Relaxed point defects in Li2TaNbO6 (R3)

Each is one defect in a periodic cell, named by the atoms that it adds and removes. Nearby atoms may have rearranged, and its site needn't be the most stable one. Unless it was free, the lattice is the bulk crystal's, which may come from another functional.

Sc in place of one Nb atom (Li16Nb7O48ScTa8, charge -2), loosely relaxed in r2SCAN:
80
Lattice="-5.1363 -8.8963 0 -10.2726 0 0 -5.1363 -2.9654 -9.2268" pbc="T T T"
Li -17.956 -7.451 -9.215
Li -5.137 -2.964 -9.095
Ta -17.973 -10.389 -8.547
Ta -12.838 -10.369 -8.546
Ta -15.421 -5.93 -8.545
Ta -10.273 -5.93 -8.54
O -11.2 -10.528 -7.668
O -5.835 -4.436 -7.669
O -13.791 -2.837 -7.673
O -16.312 -10.562 -7.625
O -13.522 -8.845 -7.63
O -8.361 -8.843 -7.637
O -16.403 -7.289 -7.635
O -11.249 -7.287 -7.623
O -13.752 -6.133 -7.634
O -8.616 -6.103 -7.617
O -10.955 -4.413 -7.622
O -8.711 -2.827 -7.643
Li -15.411 -8.896 -6.965
Li -10.235 -8.972 -6.915
Li -12.908 -4.44 -6.909
Li -7.662 -4.391 -6.919
Sc -5.138 -2.967 -6.252
Nb -12.825 -7.407 -6.227
Nb -7.714 -7.403 -6.223
Nb -10.271 -2.978 -6.223
O -14.743 -10.323 -5.302
O -9.574 -10.212 -5.291
O -16.977 -8.762 -5.3
O -11.868 -8.765 -5.287
O -14.508 -7.616 -5.306
O -9.371 -7.567 -5.31
O -12.142 -5.893 -5.31
O -7.019 -5.893 -5.292
O -14.338 -4.392 -5.28
O -9.309 -4.333 -5.302
O -6.913 -3.186 -5.284
O -11.934 -3.142 -5.302
Li -7.742 -10.38 -4.663
Li -15.39 -5.912 -4.639
Li -7.693 -1.516 -4.63
Li -10.273 -5.934 -4.538
Ta -10.239 -8.968 -3.972
Ta -12.921 -4.443 -3.972
Ta -7.662 -4.384 -3.973
Ta -15.411 -8.894 -3.94
O -13.757 -9.08 -3.007
O -8.609 -9.069 -2.975
O -10.921 -7.377 -3.045
O -5.807 -7.376 -3.009
O -13.823 -5.812 -2.98
O -8.695 -5.774 -3.042
O -11.202 -4.649 -3.04
O -6.042 -4.63 -2.991
O -8.392 -2.92 -2.976
O -3.245 -2.918 -2.999
O -6.125 -1.355 -2.996
O -11.253 -1.345 -3.009
Li -12.788 -7.413 -2.335
Li -7.739 -7.373 -2.324
Li -10.293 -3.014 -2.328
Li -5.135 -2.965 -2.313
Nb -10.273 -5.929 -1.688
Nb -5.13 -5.937 -1.614
Nb -7.714 -1.482 -1.613
Nb -2.559 -1.473 -1.616
O -12.157 -8.838 -0.709
O -7.032 -8.843 -0.688
O -14.418 -7.281 -0.683
O -9.259 -7.267 -0.72
O -11.937 -6.149 -0.725
O -6.815 -6.117 -0.714
O -9.623 -4.382 -0.722
O -4.47 -4.392 -0.683
O -11.846 -2.844 -0.709
O -6.705 -2.832 -0.679
O -9.372 -1.669 -0.688
O -4.236 -1.687 -0.689
Li -10.251 -8.868 0
Li -7.742 -4.453 -0.005

Sc in place of one Nb atom (Li16Nb7O48ScTa8), loosely relaxed in r2SCAN:
80
Lattice="-5.1363 -8.8963 0 -10.2726 0 0 -5.1363 -2.9654 -9.2268" pbc="T T T"
Li -10.403 -11.809 -9.199
Li -12.801 -7.42 -9.192
Li -10.267 -2.961 -9.197
Ta -12.878 -10.386 -8.56
Ta -17.846 -10.207 -8.641
Ta -15.392 -5.927 -8.523
Ta -10.283 -5.908 -8.53
O -11.242 -10.608 -7.701
O -8.324 -8.715 -7.727
O -5.867 -4.429 -7.691
O -8.734 -2.857 -7.661
O -16.288 -10.517 -7.61
O -13.518 -8.851 -7.628
O -16.369 -7.259 -7.6
O -11.254 -7.297 -7.645
O -13.736 -6.115 -7.581
O -8.638 -6.085 -7.594
O -10.984 -4.4 -7.617
O -13.762 -2.477 -7.243
Li -10.23 -9.025 -7.042
Li -7.761 -4.448 -6.965
Li -15.377 -8.871 -6.903
Li -12.86 -4.423 -6.804
Sc -5.294 -3.128 -6.254
Nb -12.795 -7.44 -6.241
Nb -7.703 -7.416 -6.23
Nb -10.26 -2.967 -6.217
O -9.012 -10.559 -6.035
O -11.736 -8.859 -5.355
O -14.737 -10.334 -5.281
O -16.937 -8.737 -5.309
O -14.448 -7.656 -5.292
O -9.367 -7.717 -5.297
O -12.125 -5.954 -5.269
O -7.057 -5.874 -5.293
O -14.356 -4.449 -5.273
O -9.294 -4.331 -5.297
O -11.899 -3.223 -5.28
O -6.952 -3.124 -5.201
Li -12.747 -1.51 -4.676
Li -12.84 -10.36 -4.598
Li -15.402 -5.968 -4.591
Li -10.272 -5.848 -4.595
Ta -12.945 -4.48 -3.963
Ta -7.68 -4.385 -3.959
Ta -15.4 -8.897 -3.925
Ta -10.369 -8.778 -3.864
O -8.662 -9.162 -3.122
O -8.735 -5.83 -3.052
O -13.736 -9.094 -2.998
O -5.793 -7.384 -3
O -11.2 -4.674 -3.018
O -6.07 -4.654 -2.982
O -3.265 -2.943 -3.014
O -11.269 -1.35 -3.028
O -6.121 -1.348 -3.029
O -11.044 -7.379 -2.928
O -13.837 -5.828 -2.948
O -8.418 -2.952 -2.907
Li -7.711 -7.448 -2.352
Li -10.348 -2.972 -2.388
Li -12.915 -7.407 -2.297
Li -5.157 -2.966 -2.306
Nb -10.179 -5.818 -1.668
Nb -5.148 -5.929 -1.584
Nb -7.739 -1.501 -1.598
Nb -2.586 -1.511 -1.644
O -7.117 -8.819 -0.777
O -9.327 -7.262 -0.722
O -11.922 -6.05 -0.703
O -6.835 -6.13 -0.71
O -4.491 -4.379 -0.684
O -9.552 -4.339 -0.685
O -11.821 -2.825 -0.718
O -6.708 -2.818 -0.679
O -4.249 -1.694 -0.697
O -12.235 -8.835 -0.59
O -14.418 -7.279 -0.623
O -9.365 -1.615 -0.627
Li -2.586 -4.399 -0.008

Sc in place of one Nb atom (Li16Nb7O48ScTa8, charge +2), loosely relaxed in r2SCAN:
80
Lattice="-5.1363 -8.8963 0 -10.2726 0 0 -5.1363 -2.9654 -9.2268" pbc="T T T"
Li -12.82 -7.421 -9.159
Li -10.155 -3.017 -9.175
Ta -17.717 -10.368 -8.871
Ta -12.877 -10.365 -8.54
Ta -15.443 -5.958 -8.503
Ta -10.31 -5.936 -8.54
O -11.218 -10.575 -7.673
O -11.336 -7.276 -7.654
O -8.718 -2.849 -7.652
O -16.3 -10.563 -7.628
O -13.531 -8.851 -7.593
O -16.468 -7.318 -7.622
O -8.658 -6.301 -7.598
O -5.948 -4.476 -7.642
O -10.929 -4.427 -7.595
O -13.799 -6.111 -7.541
O -8.548 -9.237 -7.351
O -13.718 -2.648 -7.432
Li -10.498 -8.884 -7.053
Li -7.841 -4.491 -7.004
Li -15.418 -8.909 -6.921
Li -12.81 -4.478 -6.786
O -8.642 -10.42 -6.468
Sc -5.329 -3.131 -6.343
Nb -12.849 -7.409 -6.213
Nb -10.245 -2.95 -6.205
Nb -7.676 -7.369 -6.139
O -14.726 -10.319 -5.279
O -16.945 -8.761 -5.296
O -11.729 -8.808 -5.34
O -14.483 -7.62 -5.256
O -12.163 -5.91 -5.276
O -14.356 -4.298 -5.267
O -9.249 -4.338 -5.32
O -11.882 -3.191 -5.268
O -9.353 -7.722 -5.249
O -7.021 -5.877 -5.242
O -6.904 -3.108 -5.172
Li -12.814 -10.32 -4.649
Li -10.301 -5.811 -4.635
Li -15.351 -5.897 -4.547
Li -12.635 -1.498 -4.519
Ta -12.942 -4.431 -3.954
Ta -7.665 -4.358 -3.964
Ta -15.401 -8.885 -3.913
Ta -10.393 -8.746 -3.811
O -8.677 -9.138 -3.078
O -13.741 -9.102 -2.98
O -5.796 -7.385 -2.972
O -13.875 -5.787 -2.99
O -8.725 -5.807 -3.031
O -11.215 -4.665 -2.997
O -6.083 -4.647 -2.957
O -3.251 -2.896 -3.003
O -11.28 -1.333 -3.023
O -6.132 -1.349 -3.044
O -11.079 -7.344 -2.879
O -8.465 -2.954 -2.899
Li -12.981 -7.387 -2.495
Li -10.417 -2.974 -2.37
Li -7.699 -7.437 -2.331
Li -5.144 -2.954 -2.334
Nb -10.148 -5.801 -1.683
Nb -5.156 -5.929 -1.581
Nb -7.782 -1.582 -1.645
Nb -2.586 -1.467 -1.624
O -7.107 -8.789 -0.755
O -12.093 -8.873 -0.682
O -14.354 -7.286 -0.666
O -9.331 -7.238 -0.692
O -6.824 -6.12 -0.682
O -4.469 -4.41 -0.664
O -9.567 -4.324 -0.662
O -11.786 -2.792 -0.73
O -6.693 -2.829 -0.692
O -11.941 -5.967 -0.618
O -4.214 -1.721 -0.648
O -9.325 -1.593 -0.548
Li -5.245 -8.816 -0.063
Li -2.573 -4.283 -0.13

Sc in place of one Nb atom (Li16Nb7O48ScTa8, charge +4, atomic moments summing to 1.7 μB), loosely relaxed in r2SCAN:
80
Lattice="-5.1363 -8.8963 0 -10.2726 0 0 -5.1363 -2.9654 -9.2268" pbc="T T T"
Li -12.792 -7.402 -9.169
Li -10.148 -3.056 -9.172
Ta -17.7 -10.36 -8.969
Ta -12.886 -10.346 -8.533
Ta -15.463 -5.957 -8.508
Ta -10.307 -5.946 -8.542
O -11.191 -10.52 -7.671
O -6.021 -4.478 -7.667
O -16.341 -10.574 -7.631
O -13.543 -8.831 -7.588
O -16.488 -7.327 -7.624
O -11.372 -7.244 -7.643
O -8.671 -6.323 -7.575
O -10.887 -4.414 -7.608
O -8.714 -2.819 -7.623
O -13.85 -6.044 -7.477
O -13.705 -2.631 -7.377
O -8.479 -9.313 -7.315
Li -7.912 -4.527 -7.061
Li -10.51 -8.802 -7.004
Li -15.45 -8.916 -6.919
Li -12.689 -4.519 -6.847
O -8.676 -10.442 -6.527
Sc -5.475 -3.109 -6.427
Nb -12.894 -7.408 -6.217
Nb -10.253 -2.951 -6.197
Nb -7.654 -7.35 -6.112
O -14.739 -10.324 -5.274
O -16.958 -8.775 -5.281
O -11.754 -8.76 -5.32
O -9.354 -7.755 -5.275
O -12.219 -5.857 -5.277
O -9.259 -4.341 -5.297
O -11.936 -3.197 -5.303
O -14.504 -7.624 -5.239
O -7.003 -5.865 -5.226
O -14.468 -4.327 -5.216
O -6.92 -3.074 -5.161
Li -10.271 -5.883 -4.687
Li -12.835 -10.284 -4.624
Li -5.11 -5.973 -4.474
Li -12.663 -1.502 -4.474
Ta -7.668 -4.352 -3.961
Ta -15.411 -8.903 -3.904
Ta -12.795 -4.461 -3.863
Ta -10.387 -8.741 -3.802
O -8.671 -9.148 -3.075
O -3.29 -2.92 -3.078
O -13.756 -9.121 -2.971
O -5.772 -7.388 -2.953
O -13.837 -5.774 -2.971
O -8.688 -5.827 -3.022
O -11.144 -4.615 -2.968
O -6.063 -4.641 -2.964
O -11.293 -1.352 -3.017
O -6.145 -1.337 -3.048
O -11.042 -7.296 -2.902
O -8.465 -2.97 -2.886
Li -12.961 -7.411 -2.593
Li -7.655 -7.45 -2.345
Li -10.386 -2.932 -2.335
Li -5.15 -2.935 -2.339
Nb -10.061 -5.824 -1.664
Nb -5.163 -5.905 -1.592
Nb -7.773 -1.591 -1.645
Nb -2.595 -1.454 -1.633
O -11.779 -2.798 -0.75
O -12.042 -8.866 -0.732
O -7.122 -8.802 -0.733
O -9.323 -7.264 -0.661
O -6.822 -6.128 -0.682
O -11.908 -5.946 -0.674
O -6.685 -2.834 -0.693
O -4.208 -1.746 -0.659
O -14.344 -7.28 -0.633
O -4.461 -4.421 -0.647
O -9.541 -4.341 -0.621
O -9.312 -1.595 -0.53
Li -5.237 -8.829 -0.19
Li -2.568 -4.267 -0.133

Sc in place of one Nb atom (Li16Nb7O48ScTa8, charge -1, atomic moments summing to 0.8 μB), loosely relaxed in r2SCAN:
80
Lattice="-5.1363 -8.8963 0 -10.2726 0 0 -5.1363 -2.9654 -9.2268" pbc="T T T"
Li -15.39 -11.829 -9.212
Li -10.271 -11.844 -9.175
Li -12.85 -7.413 -9.21
Ta -17.971 -10.404 -8.554
Ta -15.416 -5.936 -8.555
Ta -12.841 -10.365 -8.547
Ta -10.278 -5.915 -8.546
O -11.198 -10.517 -7.659
O -5.884 -4.452 -7.69
O -13.802 -2.853 -7.688
O -16.315 -10.566 -7.626
O -8.382 -8.873 -7.631
O -13.517 -8.84 -7.632
O -16.408 -7.305 -7.642
O -11.276 -7.268 -7.638
O -13.771 -6.124 -7.615
O -8.635 -6.128 -7.603
O -10.954 -4.404 -7.627
O -8.71 -2.825 -7.647
Li -15.395 -8.912 -6.961
Li -10.293 -8.892 -7.011
Li -12.881 -4.431 -6.913
Li -7.716 -4.42 -6.929
Sc -5.179 -3.052 -6.355
Nb -7.677 -7.428 -6.254
Nb -12.824 -7.41 -6.223
Nb -10.268 -2.967 -6.226
O -14.733 -10.321 -5.302
O -16.962 -8.772 -5.304
O -11.834 -8.777 -5.304
O -9.377 -7.706 -5.337
O -14.504 -7.615 -5.305
O -12.147 -5.895 -5.301
O -7.052 -5.922 -5.289
O -14.351 -4.37 -5.284
O -9.307 -4.337 -5.313
O -11.925 -3.15 -5.3
O -6.9 -3.207 -5.292
O -9.497 -10.289 -5.244
Li -5.126 -5.91 -4.6
Li -12.777 -1.485 -4.572
Li -7.679 -1.516 -4.646
Li -10.271 -5.909 -4.545
Ta -12.921 -4.431 -3.971
Ta -7.676 -4.386 -3.974
Ta -15.396 -8.887 -3.936
Ta -10.285 -8.856 -3.892
O -8.733 -5.788 -3.057
O -13.744 -9.077 -3.008
O -8.636 -9.046 -2.963
O -10.982 -7.351 -3.023
O -5.803 -7.373 -3.015
O -13.834 -5.794 -2.986
O -11.21 -4.641 -3.024
O -6.058 -4.641 -2.997
O -8.393 -2.916 -2.987
O -3.252 -2.886 -3.023
O -6.102 -1.369 -3.036
O -11.262 -1.331 -3.013
Li -10.302 -2.989 -2.358
Li -12.837 -7.386 -2.299
Li -7.726 -7.357 -2.331
Li -5.134 -2.977 -2.323
Nb -10.263 -5.881 -1.657
Nb -5.136 -5.929 -1.615
Nb -7.717 -1.487 -1.624
Nb -2.561 -1.47 -1.61
O -12.154 -8.84 -0.724
O -7.032 -8.839 -0.691
O -14.412 -7.281 -0.697
O -9.27 -7.251 -0.716
O -11.934 -6.141 -0.713
O -6.818 -6.121 -0.714
O -9.598 -4.361 -0.709
O -4.476 -4.386 -0.687
O -11.848 -2.849 -0.715
O -6.704 -2.826 -0.692
O -9.368 -1.671 -0.685
O -4.233 -1.683 -0.684
Li -12.838 -4.487 -0.012

Sc in place of one Nb atom (Li16Nb7O48ScTa8, charge +1, atomic moments summing to 0.9 μB), loosely relaxed in r2SCAN:
80
Lattice="-5.1363 -8.8963 0 -10.2726 0 0 -5.1363 -2.9654 -9.2268" pbc="T T T"
Li -12.794 -7.41 -9.176
Li -7.738 -7.306 -9.213
Li -10.258 -2.958 -9.186
Ta -17.79 -10.137 -8.723
Ta -12.85 -10.387 -8.539
Ta -15.4 -5.948 -8.532
Ta -10.293 -5.895 -8.536
O -11.204 -10.595 -7.652
O -8.363 -8.775 -7.686
O -11.286 -7.268 -7.65
O -5.923 -4.465 -7.694
O -16.31 -10.525 -7.614
O -13.507 -8.858 -7.611
O -16.395 -7.285 -7.621
O -13.763 -6.125 -7.573
O -8.649 -6.118 -7.599
O -10.973 -4.391 -7.611
O -8.723 -2.845 -7.647
O -13.755 -2.581 -7.303
Li -10.289 -8.884 -7.141
Li -7.814 -4.479 -6.972
Li -15.382 -8.882 -6.894
Li -12.791 -4.567 -6.771
Sc -5.353 -3.203 -6.289
Nb -12.81 -7.448 -6.229
Nb -7.696 -7.413 -6.224
Nb -10.26 -2.955 -6.214
O -8.807 -10.765 -6.145
O -14.738 -10.318 -5.287
O -11.741 -8.844 -5.335
O -16.936 -8.738 -5.301
O -9.371 -7.765 -5.311
O -14.464 -7.636 -5.282
O -12.143 -5.933 -5.289
O -7.06 -5.871 -5.297
O -14.353 -4.406 -5.269
O -9.291 -4.325 -5.296
O -11.898 -3.201 -5.269
O -6.954 -3.118 -5.191
Li -12.84 -10.356 -4.582
Li -15.397 -5.948 -4.566
Li -10.283 -5.843 -4.627
Li -12.639 -1.476 -4.553
Ta -15.394 -8.882 -3.919
Ta -12.932 -4.465 -3.944
Ta -7.68 -4.366 -3.947
Ta -10.374 -8.761 -3.839
O -8.66 -9.155 -3.111
O -8.716 -5.844 -3.061
O -13.735 -9.093 -2.995
O -5.784 -7.374 -2.987
O -11.188 -4.667 -3.027
O -6.069 -4.653 -2.977
O -3.263 -2.924 -3.012
O -11.276 -1.33 -3.027
O -6.123 -1.34 -3.026
O -11.046 -7.352 -2.914
O -13.836 -5.818 -2.949
O -8.418 -2.942 -2.903
Li -7.683 -7.458 -2.351
Li -12.927 -7.415 -2.353
Li -10.35 -2.955 -2.387
Li -5.161 -2.958 -2.312
Nb -10.117 -5.812 -1.699
Nb -5.145 -5.916 -1.583
Nb -7.739 -1.483 -1.587
Nb -2.59 -1.501 -1.631
O -7.104 -8.811 -0.756
O -9.317 -7.241 -0.697
O -6.818 -6.132 -0.685
O -11.904 -5.98 -0.715
O -4.49 -4.37 -0.681
O -9.54 -4.333 -0.69
O -11.818 -2.824 -0.73
O -6.705 -2.808 -0.682
O -4.248 -1.679 -0.686
O -12.22 -8.807 -0.618
O -14.399 -7.269 -0.609
O -9.361 -1.607 -0.604
Li -5.256 -8.854 -0.048

Sc in place of one Nb atom (Li16Nb7O48ScTa8, charge +3, atomic moments summing to 0.9 μB), loosely relaxed in r2SCAN:
80
Lattice="-5.1363 -8.8963 0 -10.2726 0 0 -5.1363 -2.9654 -9.2268" pbc="T T T"
Li -7.725 -7.306 -9.224
Li -10.306 -3.001 -9.211
Li -12.842 -7.363 -9.138
Ta -17.861 -10.196 -8.699
Ta -12.836 -10.317 -8.587
Ta -15.457 -5.949 -8.508
Ta -10.289 -5.922 -8.545
O -11.173 -10.393 -7.694
O -16.309 -10.565 -7.593
O -13.526 -8.827 -7.609
O -16.449 -7.325 -7.617
O -11.34 -7.209 -7.609
O -8.668 -6.238 -7.596
O -6.056 -4.536 -7.63
O -10.863 -4.37 -7.611
O -8.581 -2.824 -7.601
O -8.422 -8.984 -7.518
O -13.83 -6.117 -7.54
O -13.659 -2.926 -7.471
Li -10.313 -8.76 -7.056
Li -12.68 -4.665 -7.003
Li -7.892 -4.611 -6.962
Li -15.412 -8.867 -6.93
Sc -5.606 -3.026 -6.534
Nb -10.128 -2.876 -6.299
Nb -7.702 -7.474 -6.2
Nb -12.874 -7.437 -6.207
O -13.748 -2.61 -6.088
O -14.212 -3.856 -5.472
O -14.672 -10.271 -5.297
O -16.955 -8.793 -5.266
O -11.791 -8.792 -5.293
O -9.415 -7.767 -5.288
O -14.519 -7.586 -5.264
O -7.125 -5.923 -5.255
O -12.233 -5.833 -5.298
O -9.299 -4.312 -5.304
O -11.746 -3.141 -5.174
O -6.959 -3.116 -5.171
Li -10.258 -5.918 -4.8
Li -12.819 -10.346 -4.524
Li -5.277 -6.084 -4.452
Li -12.657 -1.45 -4.396
Ta -15.386 -8.905 -3.915
Ta -12.772 -4.447 -3.863
Ta -7.719 -4.367 -3.938
Ta -10.403 -8.723 -3.799
O -8.689 -9.132 -3.075
O -13.898 -5.731 -3.079
O -5.768 -7.376 -2.972
O -8.754 -5.828 -3.018
O -6.06 -4.649 -3.024
O -3.226 -2.88 -3.046
O -11.261 -1.3 -2.966
O -6.149 -1.326 -3.018
O -13.757 -9.088 -2.949
O -11.087 -7.302 -2.89
O -11.182 -4.588 -2.935
O -8.431 -2.95 -2.892
Li -7.673 -7.476 -2.427
Li -12.986 -7.372 -2.38
Li -5.142 -2.942 -2.418
Li -10.319 -2.905 -2.268
Nb -10.117 -5.863 -1.623
Nb -5.186 -5.867 -1.601
Nb -7.731 -1.507 -1.572
Nb -2.612 -1.482 -1.597
O -7.1 -8.772 -0.761
O -14.379 -7.226 -0.695
O -6.861 -6.063 -0.725
O -4.467 -4.365 -0.691
O -11.845 -2.823 -0.718
O -6.713 -2.828 -0.657
O -4.258 -1.669 -0.671
Li -15.443 -8.85 -0.633
O -12.234 -8.846 -0.592
O -9.341 -7.281 -0.637
O -11.924 -6.009 -0.648
O -9.58 -4.363 -0.638
O -9.386 -1.658 -0.608
